Relaxed structures: InAs0.375P0.625/Zn0.3125Mg0.6875Se on InP(110)

Each layer is strained to the substrate's lattice, and an alloy is one quasirandom cell.

A superlattice of the two layers (As12In32Mg22P20Se32Zn10), relaxed in r2SCAN:
128
Lattice="8.3226 0 0 0 11.77 0 0 0 33.4479" pbc="T T T"
As 2.076 4.37 0.942
P 6.246 4.415 1
P 2.083 10.255 1.007
P 6.243 10.271 1.041
In 0.011 11.683 1.112
In 4.154 11.684 1.14
In 4.196 5.863 1.174
In 8.288 5.864 1.196
In 6.244 3.063 3.133
In 2.083 8.866 3.131
As 4.182 1.486 3.211
As 8.306 1.485 3.19
In 2.083 3.005 3.162
P 4.173 7.41 3.195
P 8.314 7.416 3.207
In 6.242 8.909 3.188
As 2.083 4.458 5.332
As 6.245 4.455 5.347
In 0 6.016 5.347
In 4.166 6.016 5.341
As 2.083 10.297 5.334
P 6.244 10.291 5.343
In 4.212 0.032 5.385
In 8.278 0.033 5.371
P 4.179 1.473 7.482
P 8.31 1.47 7.476
In 2.083 2.914 7.451
In 6.245 2.96 7.505
P 4.178 7.406 7.474
P 8.312 7.407 7.477
In 2.083 8.833 7.501
In 6.245 8.876 7.46
As 2.084 4.458 9.565
P 6.245 4.463 9.564
In 4.208 5.967 9.577
In 8.282 5.965 9.577
P 2.083 10.301 9.572
P 6.245 10.301 9.569
In 0.002 11.759 9.553
In 4.165 11.757 9.553
As 4.18 1.468 11.711
As 8.308 1.465 11.719
In 2.082 2.993 11.721
In 6.245 3.041 11.662
P 4.18 7.396 11.697
P 8.309 7.396 11.695
In 2.083 8.84 11.657
In 6.245 8.891 11.696
As 2.082 10.314 13.828
P 6.244 10.313 13.821
In 4.207 0.041 13.905
In 8.28 0.043 13.922
As 6.244 4.449 13.866
As 2.082 4.461 13.879
In 4.167 6.028 13.861
In 8.32 6.029 13.857
In 2.081 2.823 15.916
In 6.242 2.834 15.93
In 2.082 8.772 15.921
In 6.242 8.813 15.858
P 4.176 7.375 16.009
P 8.31 7.377 16.002
P 4.163 1.391 16.061
P 8.322 1.392 16.086
Zn 0.016 0.012 17.985
Zn 4.144 0.013 17.952
Mg 0.012 5.903 18.008
Mg 4.15 5.915 18.03
Se 6.241 10.399 18.015
Se 2.081 4.386 18.089
Se 6.243 4.412 18.087
Se 2.079 10.349 18.097
Se 4.162 1.373 20.021
Se 0.002 1.331 20.095
Mg 2.075 2.826 20.122
Mg 6.25 2.828 20.096
Se 0.055 7.398 20.09
Se 4.098 7.429 20.108
Zn 2.058 8.852 20.077
Mg 6.254 8.858 20.075
Se 6.235 4.375 22.131
Mg 0.018 5.844 22.141
Mg 4.131 5.857 22.148
Se 2.021 10.283 22.088
Se 6.299 10.358 22.144
Zn 0.026 11.734 22.141
Mg 4.137 11.727 22.135
Se 2.078 4.306 22.213
Se 0.059 1.382 24.194
Se 4.092 1.431 24.24
Zn 2.06 2.849 24.218
Mg 6.245 2.861 24.203
Se 4.166 7.383 24.197
Se 8.32 7.354 24.199
Mg 2.066 8.84 24.199
Mg 6.26 8.858 24.201
Se 2.073 4.328 26.195
Se 6.241 4.397 26.247
Mg 0.017 5.853 26.248
Mg 4.135 5.865 26.247
Se 6.238 10.407 26.236
Zn 0.022 11.739 26.242
Zn 4.135 11.75 26.24
Se 2.08 10.337 26.289
Se 4.163 1.393 28.242
Se -0.001 1.346 28.287
Mg 2.073 2.841 28.274
Mg 6.251 2.853 28.275
Se 0.055 7.398 28.296
Se 4.095 7.422 28.301
Zn 2.059 8.854 28.271
Mg 6.251 8.865 28.289
Se 6.235 4.384 30.316
Mg 0.02 5.829 30.338
Mg 4.129 5.84 30.336
Se 2.023 10.269 30.29
Zn 0.026 11.718 30.32
Mg 4.139 11.721 30.337
Se 2.078 4.305 30.372
Se 6.299 10.343 30.375
Se 0.057 1.431 32.324
Se 4.102 1.485 32.404
Zn 2.061 2.922 32.44
Mg 6.252 2.93 32.426
Se 8.317 7.333 32.408
Se 4.172 7.36 32.395
Mg 2.069 8.829 32.415
Mg 6.261 8.849 32.448
